Relaxed structures: InSe

Biaxial strain was applied to InSe in the (001) plane. Positive strain is tensile. The atoms and the rest of the lattice relaxed, so that the only stress is the imposed one.

InSe (Fm-3m), relaxed in PBEsol+SOC (our DFT code):
{"group": "Fm-3m", "cell": {"a": 5.808}, "sites": [["In", "4a", 0, 0, 0], ["Se", "4b", 0, 0, 0.5]]}

InSe (Fm-3m), relaxed in vdW-DF3-opt2 (Quantum ESPRESSO):
{"group": "Fm-3m", "cell": {"a": 5.861}, "sites": [["In", "4a", 0, 0, 0], ["Se", "4b", 0, 0, 0.5]]}

InSe (Fm-3m), relaxed in TPSS (VASP):
{"group": "Fm-3m", "cell": {"a": 5.893}, "sites": [["In", "4a", 0, 0, 0], ["Se", "4b", 0, 0, 0.5]]}

InSe (Fm-3m), relaxed in optB88-vdW (CP2K):
{"group": "Fm-3m", "cell": {"a": 5.954}, "sites": [["In", "4a", 0, 0, 0], ["Se", "4b", 0, 0, 0.5]]}

InSe (Fm-3m), +0.75% biaxial strain in the (001) plane, relaxed in r2SCAN (our DFT code) (doubtful: the k-mesh, or the interpolation on it, may be too coarse):
{"group": "I4/mmm", "cell": {"a": 4.177, "c": 5.82}, "sites": [["In", "2a", 0, 0, 0], ["Se", "2b", 0, 0, 0.5]]}

InSe (Fm-3m), +0.75% biaxial strain in the (001) plane, relaxed in PBEsol (VASP) (doubtful: the k-mesh, or the interpolation on it, may be too coarse):
{"group": "I4/mmm", "cell": {"a": 4.14, "c": 5.778}, "sites": [["In", "2a", 0, 0, 0], ["Se", "2b", 0, 0, 0.5]]}

InSe (Fm-3m), +0.75% biaxial strain in the (001) plane, relaxed in PBEsol+SOC (our DFT code) (doubtful: the k-mesh, or the interpolation on it, may be too coarse):
{"group": "I4/mmm", "cell": {"a": 4.138, "c": 5.773}, "sites": [["In", "2a", 0, 0, 0], ["Se", "2b", 0, 0, 0.5]]}

InSe (Fm-3m), +0.75% biaxial strain in the (001) plane, relaxed in vdW-DF3-opt2 (Quantum ESPRESSO) (doubtful: the k-mesh, or the interpolation on it, may be too coarse):
{"group": "I4/mmm", "cell": {"a": 4.176, "c": 5.826}, "sites": [["In", "2a", 0, 0, 0], ["Se", "2b", 0, 0, 0.5]]}

InSe (Fm-3m), +0.75% biaxial strain in the (001) plane, relaxed in TPSS (VASP) (doubtful: the k-mesh, or the interpolation on it, may be too coarse):
{"group": "I4/mmm", "cell": {"a": 4.198, "c": 5.852}, "sites": [["In", "2a", 0, 0, 0], ["Se", "2b", 0, 0, 0.5]]}

InSe (Fm-3m), +0.75% biaxial strain in the (001) plane, relaxed in HSE06 (our DFT code):
{"group": "I4/mmm", "cell": {"a": 4.172, "c": 5.805}, "sites": [["In", "2a", 0, 0, 0], ["Se", "2b", 0, 0, 0.5]]}

InSe (Fm-3m), +0.75% biaxial strain in the (001) plane, relaxed in optB88-vdW (CP2K) (doubtful: the k-mesh, or the interpolation on it, may be too coarse):
{"group": "I4/mmm", "cell": {"a": 4.242, "c": 5.917}, "sites": [["In", "2a", 0, 0, 0], ["Se", "2b", 0, 0, 0.5]]}

InSe (Fm-3m), +1.5% biaxial strain in the (001) plane, relaxed in r2SCAN (our DFT code) (doubtful: the k-mesh, or the interpolation on it, may be too coarse):
{"group": "I4/mmm", "cell": {"a": 4.208, "c": 5.759}, "sites": [["In", "2a", 0, 0, 0], ["Se", "2b", 0, 0, 0.5]]}

InSe (Fm-3m), +1.5% biaxial strain in the (001) plane, relaxed in PBEsol (VASP) (doubtful: the k-mesh, or the interpolation on it, may be too coarse):
{"group": "I4/mmm", "cell": {"a": 4.171, "c": 5.732}, "sites": [["In", "2a", 0, 0, 0], ["Se", "2b", 0, 0, 0.5]]}

InSe (Fm-3m), +1.5% biaxial strain in the (001) plane, relaxed in PBEsol+SOC (our DFT code) (doubtful: the k-mesh, or the interpolation on it, may be too coarse):
{"group": "I4/mmm", "cell": {"a": 4.169, "c": 5.73}, "sites": [["In", "2a", 0, 0, 0], ["Se", "2b", 0, 0, 0.5]]}

InSe (Fm-3m), +1.5% biaxial strain in the (001) plane, relaxed in vdW-DF3-opt2 (Quantum ESPRESSO) (doubtful: the k-mesh, or the interpolation on it, may be too coarse):
{"group": "I4/mmm", "cell": {"a": 4.207, "c": 5.774}, "sites": [["In", "2a", 0, 0, 0], ["Se", "2b", 0, 0, 0.5]]}

InSe (Fm-3m), +1.5% biaxial strain in the (001) plane, relaxed in TPSS (VASP) (doubtful: the k-mesh, or the interpolation on it, may be too coarse):
{"group": "I4/mmm", "cell": {"a": 4.229, "c": 5.795}, "sites": [["In", "2a", 0, 0, 0], ["Se", "2b", 0, 0, 0.5]]}

InSe (Fm-3m), +1.5% biaxial strain in the (001) plane, relaxed in HSE06 (our DFT code):
{"group": "I4/mmm", "cell": {"a": 4.203, "c": 5.749}, "sites": [["In", "2a", 0, 0, 0], ["Se", "2b", 0, 0, 0.5]]}

InSe (Fm-3m), +1.5% biaxial strain in the (001) plane, relaxed in optB88-vdW (CP2K) (doubtful: the k-mesh, or the interpolation on it, may be too coarse):
{"group": "I4/mmm", "cell": {"a": 4.273, "c": 5.864}, "sites": [["In", "2a", 0, 0, 0], ["Se", "2b", 0, 0, 0.5]]}

InSe (Fm-3m), +2.25% biaxial strain in the (001) plane, relaxed in r2SCAN (our DFT code) (doubtful: the k-mesh, or the interpolation on it, may be too coarse):
{"group": "I4/mmm", "cell": {"a": 4.239, "c": 5.714}, "sites": [["In", "2a", 0, 0, 0], ["Se", "2b", 0, 0, 0.5]]}

InSe (Fm-3m), +2.25% biaxial strain in the (001) plane, relaxed in PBEsol (VASP) (doubtful: the k-mesh, or the interpolation on it, may be too coarse):
{"group": "I4/mmm", "cell": {"a": 4.202, "c": 5.693}, "sites": [["In", "2a", 0, 0, 0], ["Se", "2b", 0, 0, 0.5]]}

InSe (Fm-3m), +2.25% biaxial strain in the (001) plane, relaxed in PBEsol+SOC (our DFT code) (doubtful: the k-mesh, or the interpolation on it, may be too coarse):
{"group": "I4/mmm", "cell": {"a": 4.2, "c": 5.691}, "sites": [["In", "2a", 0, 0, 0], ["Se", "2b", 0, 0, 0.5]]}

InSe (Fm-3m), +2.25% biaxial strain in the (001) plane, relaxed in vdW-DF3-opt2 (Quantum ESPRESSO) (doubtful: the k-mesh, or the interpolation on it, may be too coarse):
{"group": "I4/mmm", "cell": {"a": 4.238, "c": 5.732}, "sites": [["In", "2a", 0, 0, 0], ["Se", "2b", 0, 0, 0.5]]}

InSe (Fm-3m), +2.25% biaxial strain in the (001) plane, relaxed in TPSS (VASP) (doubtful: the k-mesh, or the interpolation on it, may be too coarse):
{"group": "I4/mmm", "cell": {"a": 4.26, "c": 5.752}, "sites": [["In", "2a", 0, 0, 0], ["Se", "2b", 0, 0, 0.5]]}

InSe (Fm-3m), +2.25% biaxial strain in the (001) plane, relaxed in HSE06 (our DFT code):
{"group": "I4/mmm", "cell": {"a": 4.234, "c": 5.702}, "sites": [["In", "2a", 0, 0, 0], ["Se", "2b", 0, 0, 0.5]]}

InSe (Fm-3m), +2.25% biaxial strain in the (001) plane, relaxed in optB88-vdW (CP2K) (doubtful: the k-mesh, or the interpolation on it, may be too coarse):
{"group": "I4/mmm", "cell": {"a": 4.305, "c": 5.823}, "sites": [["In", "2a", 0, 0, 0], ["Se", "2b", 0, 0, 0.5]]}

InSe (Fm-3m), +2.25% biaxial strain in the (001) plane, other dimensions held, relaxed in r2SCAN (our DFT code):
{"group": "I4/mmm", "cell": {"a": 4.239, "c": 5.863}, "sites": [["In", "2a", 0, 0, 0], ["Se", "2b", 0, 0, 0.5]]}

InSe (Fm-3m), +2.25% biaxial strain in the (001) plane, other dimensions held, relaxed in PBEsol (VASP):
{"group": "I4/mmm", "cell": {"a": 4.202, "c": 5.812}, "sites": [["In", "2a", 0, 0, 0], ["Se", "2b", 0, 0, 0.5]]}

InSe (Fm-3m), +2.25% biaxial strain in the (001) plane, other dimensions held, relaxed in PBEsol+SOC (our DFT code):
{"group": "I4/mmm", "cell": {"a": 4.2, "c": 5.808}, "sites": [["In", "2a", 0, 0, 0], ["Se", "2b", 0, 0, 0.5]]}

InSe (Fm-3m), +2.25% biaxial strain in the (001) plane, other dimensions held, relaxed in vdW-DF3-opt2 (Quantum ESPRESSO):
{"group": "I4/mmm", "cell": {"a": 4.238, "c": 5.861}, "sites": [["In", "2a", 0, 0, 0], ["Se", "2b", 0, 0, 0.5]]}

InSe (Fm-3m), +2.25% biaxial strain in the (001) plane, other dimensions held, relaxed in TPSS (VASP):
{"group": "I4/mmm", "cell": {"a": 4.26, "c": 5.893}, "sites": [["In", "2a", 0, 0, 0], ["Se", "2b", 0, 0, 0.5]]}

InSe (Fm-3m), +2.25% biaxial strain in the (001) plane, other dimensions held, relaxed in HSE06 (our DFT code):
{"group": "I4/mmm", "cell": {"a": 4.234, "c": 5.856}, "sites": [["In", "2a", 0, 0, 0], ["Se", "2b", 0, 0, 0.5]]}

InSe (Fm-3m), +2.25% biaxial strain in the (001) plane, other dimensions held, relaxed in optB88-vdW (CP2K):
{"group": "I4/mmm", "cell": {"a": 4.305, "c": 5.954}, "sites": [["In", "2a", 0, 0, 0], ["Se", "2b", 0, 0, 0.5]]}
